Relaxed crystal structures

NaSrP (P-62m), relaxed in HSEsol:
{"group": "P-62m", "cell": {"a": 7.594, "c": 4.443}, "sites": [["Na", "3f", 0.2415, 0, 0], ["Sr", "3g", 0.585, 0, 0.5], ["P", "1b", 0, 0, 0.5], ["P", "2c", "1/3", "2/3", 0]]}

PdPS (C2/c), relaxed in HSEsol:
{"group": "C2/c", "cell": {"a": 14.715, "b": 5.626, "c": 5.649, "beta": 111.29}, "sites": [["Pd", "8f", 0.1094, 0.2491, 0.2615], ["P", "8f", 0.0793, 0.8704, 0.3548], ["S", "8f", 0.1481, 0.636, 0.1831]]}

PdPS (P21/c), relaxed in HSEsol:
{"group": "P2_1/c", "cell": {"a": 5.67, "b": 5.619, "c": 7.299, "beta": 118.55}, "sites": [["Pd", "4e", 0.244, 0.4111, 0.2462], ["P", "4e", 0.079, 0.0305, 0.1721], ["S", "4e", 0.4073, 0.7979, 0.32]]}

PtPS (P21/c), relaxed in HSEsol:
{"group": "P2_1/c", "cell": {"a": 5.649, "b": 5.596, "c": 7.338, "beta": 117.52}, "sites": [["Pt", "4e", 0.2409, 0.4144, 0.2429], ["P", "4e", 0.0774, 0.0351, 0.1705], ["S", "4e", 0.4061, 0.802, 0.3202]]}

CuPS (Pnma), relaxed in HSEsol:
{"group": "Pnma", "cell": {"a": 11.035, "b": 3.501, "c": 5.282}, "sites": [["Cu", "4c", 0.1597, 0.25, 0.0904], ["P", "4c", 0.0074, 0.25, 0.3627], ["S", "4c", 0.1631, 0.75, 0.8086]]}

CuPS (Cc), relaxed in HSEsol:
{"group": "Cc", "cell": {"a": 6.248, "b": 11.056, "c": 6.164, "beta": 107.75}, "sites": [["P", "4a", 0, 0.0785, 0], ["Cu", "4a", -0.0102, 0.4136, -0.012], ["Cu", "4a", -0.0134, 0.7565, -0.0152], ["P", "4a", 0.8659, 0.9199, 0.1255], ["S", "4a", 0.3461, 0.084, 0.0979], ["S", "4a", 0.8695, 0.2342, 0.0965]]}

CuPS (Imm2), relaxed in HSEsol:
{"group": "Imm2", "cell": {"a": 3.499, "b": 10.793, "c": 5.368}, "sites": [["P", "2a", 0, 0, 0], ["Cu", "4d", 0, 0.3385, 0.013], ["P", "2b", 0, 0.5, 0.7555], ["S", "4d", 0, 0.1595, 0.7882]]}

CuPS (Cmc21), relaxed in HSEsol:
{"group": "Cmc2_1", "cell": {"a": 10.787, "b": 6.327, "c": 5.949}, "sites": [["Cu", "8b", 0.1606, 0.3325, 0.005], ["P", "4a", 0, 0.1563, 0.4818], ["P", "4a", 0, 0.1627, 0.8545], ["S", "8b", 0.1578, 0.3199, 0.3867]]}

MgCuP (Pnma), relaxed in HSEsol:
{"group": "Pnma", "cell": {"a": 6.458, "b": 3.808, "c": 7.08}, "sites": [["Mg", "4c", 0.0312, 0.25, 0.6799], ["Cu", "4c", 0.1267, 0.25, 0.0614], ["P", "4c", 0.2538, 0.25, 0.3782]]}

ZnPN (Cc), relaxed in HSEsol:
{"group": "Cc", "cell": {"a": 5.636, "b": 10.008, "c": 5.691, "beta": 106.79}, "sites": [["P", "4a", 0, 0.1026, 0], ["Zn", "4a", -0.0804, 0.4174, -0.0525], ["Zn", "4a", -0.008, 0.7298, -0.0498], ["P", "4a", 0.8508, 0.9216, 0.1075], ["N", "4a", 0.2994, 0.0883, 0.075], ["N", "4a", 0.8705, 0.2329, 0.0788]]}

CuPS (C2/c), relaxed in HSEsol:
{"group": "C2/c", "cell": {"a": 12.546, "b": 6.291, "c": 5.918, "beta": 116.3}, "sites": [["Cu", "8f", 0.1558, 0.361, 0.7268], ["P", "8f", -0.0081, 0.1661, 0.0522], ["S", "8f", 0.1571, 0.2935, 0.1187]]}

CuPS (Cm), relaxed in HSEsol:
{"group": "Cm", "cell": {"a": 10.159, "b": 3.536, "c": 6.472, "beta": 110.21}, "sites": [["Cu", "2a", 0.973, 0, 0.985], ["Cu", "2a", 0.5352, 0, 0.4901], ["S", "2a", 0.3883, 0, 0.1254], ["S", "2a", 0.9455, 0, 0.6236], ["P", "2a", 0.204, 0, 0.1936], ["P", "2a", 0.7336, 0, 0.429]]}
